Relaxed structures from a DFT study of SiCl4 adsorbed on bare monoclinic HfO2(-111)

They can include metastable forms and reference structures, such as a clean host or a free molecule. Learned potentials proposed many of the starting structures, and made any amorphous part.

A slab (Cl4Hf36O72Si), relaxed in r2SCAN+rVV10 with the first 36 atoms held:
113
Lattice="11.8704 0 0 -4.9449 11.0328 0 0 0 30" pbc="T T F"
O 7.925 3.174 5
O 2.319 6.852 5
O -3.286 10.529 5
O 10.59 0.415 5.448
O 4.985 4.093 5.448
O -0.62 7.771 5.448
O 4.385 0.5 5.553
O -1.22 4.177 5.553
O 5.045 7.855 5.553
O 8.164 0.628 5.949
Hf 9.442 2.306 5.904
O 2.559 4.306 5.949
Hf 3.837 5.984 5.904
O -3.046 7.983 5.949
Hf -1.768 9.662 5.904
O 1.771 1.988 6.135
O 8.036 5.665 6.135
O 2.431 9.343 6.135
Hf 3.791 2.556 6.16
Hf -1.815 6.234 6.16
Hf 4.451 9.911 6.16
Hf 6.25 0.095 6.445
Hf 0.579 0.316 6.425
Hf 0.645 3.773 6.445
Hf 6.844 3.994 6.425
Hf 6.91 7.45 6.445
Hf 1.239 7.671 6.425
O 5.826 2.099 6.943
O 0.221 5.776 6.943
O 6.486 9.454 6.943
O -0.571 2.208 7.154
O 5.695 5.886 7.154
O 0.089 9.564 7.154
O 8.513 3.061 7.492
O 2.908 6.738 7.492
O -2.697 10.416 7.492
O 3.735 2.891 8.128
O -1.873 6.57 8.131
O 4.403 10.265 8.128
O 6.64 0.186 8.499
O 1.033 3.853 8.499
O 7.301 7.539 8.498
O 0.227 0.272 8.737
O 6.49 3.943 8.725
O 0.887 7.625 8.738
Hf 5.484 2.019 9.028
Hf -0.117 5.708 9.021
Hf 6.157 9.381 9.046
O 4.212 0.429 9.194
O -1.387 4.103 9.197
O 4.874 7.787 9.167
Hf -0.295 2.247 9.295
Hf 5.981 5.927 9.266
Hf 0.376 9.61 9.3
Hf 8.534 3.547 9.483
Hf 2.936 7.229 9.5
Hf -2.675 10.858 9.486
O 9.65 1.676 9.605
O 4.042 5.353 9.574
O -1.559 9.022 9.569
Hf 8.377 0.068 9.743
Hf 2.777 3.778 9.725
Hf -2.851 7.451 9.762
O 8.02 5.518 10.037
O 2.422 9.199 10.046
O 1.774 1.825 10.05
O 7.225 1.931 10.276
O 1.618 5.602 10.272
O -3.976 9.286 10.284
O 4.522 2.894 10.628
O -1.096 6.54 10.628
O 5.137 10.193 10.636
O -0.213 2.76 11.332
O 6.002 6.442 11.267
O 0.423 10.119 11.306
O 8.859 3.591 11.6
O 3.241 7.243 11.607
O -2.351 10.95 11.614
O 8.045 0.013 11.846
O 2.424 3.674 11.807
O -3.215 7.374 11.838
Hf 1.526 1.694 12.196
Hf 7.594 2.004 12.315
Hf 7.658 5.512 12.331
Hf 2.024 5.667 12.326
O 0.177 0.172 12.358
Hf 2.066 9.145 12.353
Hf -3.552 9.386 12.437
Hf 4.491 3.259 12.591
O 6.506 3.81 12.572
Hf -1.094 6.88 12.578
O 0.921 7.428 12.628
Hf 5.141 10.593 12.61
Hf -1.307 3.528 12.814
O 5.72 1.491 12.889
O 0.136 5.063 12.91
Hf 5.076 7.196 12.861
O -1.517 8.831 12.935
O 6.378 8.869 12.856
Hf -0.541 10.811 12.957
O 9.5 1.659 13.168
O 3.881 5.279 13.211
O 3.296 1.757 13.258
O -2.34 5.362 13.272
O 3.934 9.036 13.315
O 6.582 6.295 13.766
O 1.013 9.949 13.801
O 0.344 2.405 13.903
Cl -2.861 10.492 14.681
Si -0.133 1.992 15.366
Cl 10.801 0.165 15.53
Cl 10.271 3.427 15.726
Cl 1.252 2.164 16.81

A slab (Cl4Hf36O72Si), relaxed in r2SCAN+rVV10 with the first 36 atoms held:
113
Lattice="11.8704 0 0 -4.9449 11.0328 0 0 0 30" pbc="T T F"
O 7.925 3.174 5
O 2.319 6.852 5
O -3.286 10.529 5
O 10.59 0.415 5.448
O 4.985 4.093 5.448
O -0.62 7.771 5.448
O 4.385 0.5 5.553
O -1.22 4.177 5.553
O 5.045 7.855 5.553
O 8.164 0.628 5.949
Hf 9.442 2.306 5.904
O 2.559 4.306 5.949
Hf 3.837 5.984 5.904
O -3.046 7.983 5.949
Hf -1.768 9.662 5.904
O 1.771 1.988 6.135
O 8.036 5.665 6.135
O 2.431 9.343 6.135
Hf 3.791 2.556 6.16
Hf -1.815 6.234 6.16
Hf 4.451 9.911 6.16
Hf 6.25 0.095 6.445
Hf 0.579 0.316 6.425
Hf 0.645 3.773 6.445
Hf 6.844 3.994 6.425
Hf 6.91 7.45 6.445
Hf 1.239 7.671 6.425
O 5.826 2.099 6.943
O 0.221 5.776 6.943
O 6.486 9.454 6.943
O -0.571 2.208 7.154
O 5.695 5.886 7.154
O 0.089 9.564 7.154
O 8.513 3.061 7.492
O 2.908 6.738 7.492
O -2.697 10.416 7.492
O 3.732 2.906 8.132
O -1.865 6.576 8.121
O 4.402 10.262 8.13
O 6.644 0.186 8.497
O 1.035 3.849 8.503
O 7.295 7.544 8.493
O 0.235 0.277 8.729
O 6.486 3.945 8.732
O 0.885 7.621 8.74
Hf 5.482 2.029 9.024
Hf -0.098 5.7 9.04
Hf 6.141 9.381 9.031
O 4.215 0.427 9.162
O -1.387 4.101 9.189
O 4.867 7.793 9.184
Hf -0.3 2.25 9.284
Hf 5.976 5.939 9.288
Hf 0.388 9.599 9.284
Hf 8.53 3.549 9.483
Hf 2.922 7.209 9.52
Hf -2.658 10.878 9.467
O 9.643 1.679 9.583
O 4.051 5.352 9.581
O -1.551 9.024 9.602
Hf 8.373 0.078 9.746
Hf -2.842 7.427 9.723
Hf 2.767 3.799 9.757
O 1.774 1.833 10.049
O 8.011 5.52 10.035
O 2.44 9.196 10.044
O 7.225 1.932 10.28
O 1.625 5.596 10.28
O -3.981 9.29 10.264
O 4.496 2.859 10.635
O -1.152 6.494 10.614
O 5.196 10.257 10.64
O -0.234 2.721 11.335
O 6.019 6.49 11.288
O 0.457 10.174 11.267
O 8.885 3.577 11.593
O 3.246 7.248 11.634
O -2.355 10.953 11.588
O 8.057 0.02 11.838
O -3.17 7.387 11.814
O 2.395 3.679 11.857
Hf 1.543 1.72 12.18
Hf 7.63 2.002 12.324
Hf 7.633 5.518 12.339
O 0.799 7.507 12.276
Hf 2.097 9.113 12.348
Hf -3.595 9.368 12.314
O 6.531 3.792 12.547
Hf 2.04 5.714 12.454
O 0.267 0.169 12.592
Hf 4.508 3.216 12.591
Hf -1.132 6.931 12.562
Hf 5.165 10.608 12.609
Hf -1.295 3.562 12.811
O 5.756 1.476 12.921
O 0.087 5.146 12.873
Hf 5.031 7.166 12.927
O 6.397 8.867 12.871
Hf -0.481 10.822 12.877
O 4.076 5.171 12.989
O 9.525 1.661 13.213
O -1.721 8.979 13.19
O 3.275 1.661 13.311
O -2.357 5.379 13.265
O 3.985 9.1 13.271
O 6.598 6.301 13.788
O 0.988 9.894 13.772
O 0.419 2.547 13.874
Cl 2.489 6.817 14.685
Si 0.119 2.256 15.409
Cl 11.383 0.339 15.769
Cl -1.463 3.529 15.798
Cl 1.659 2.684 16.631
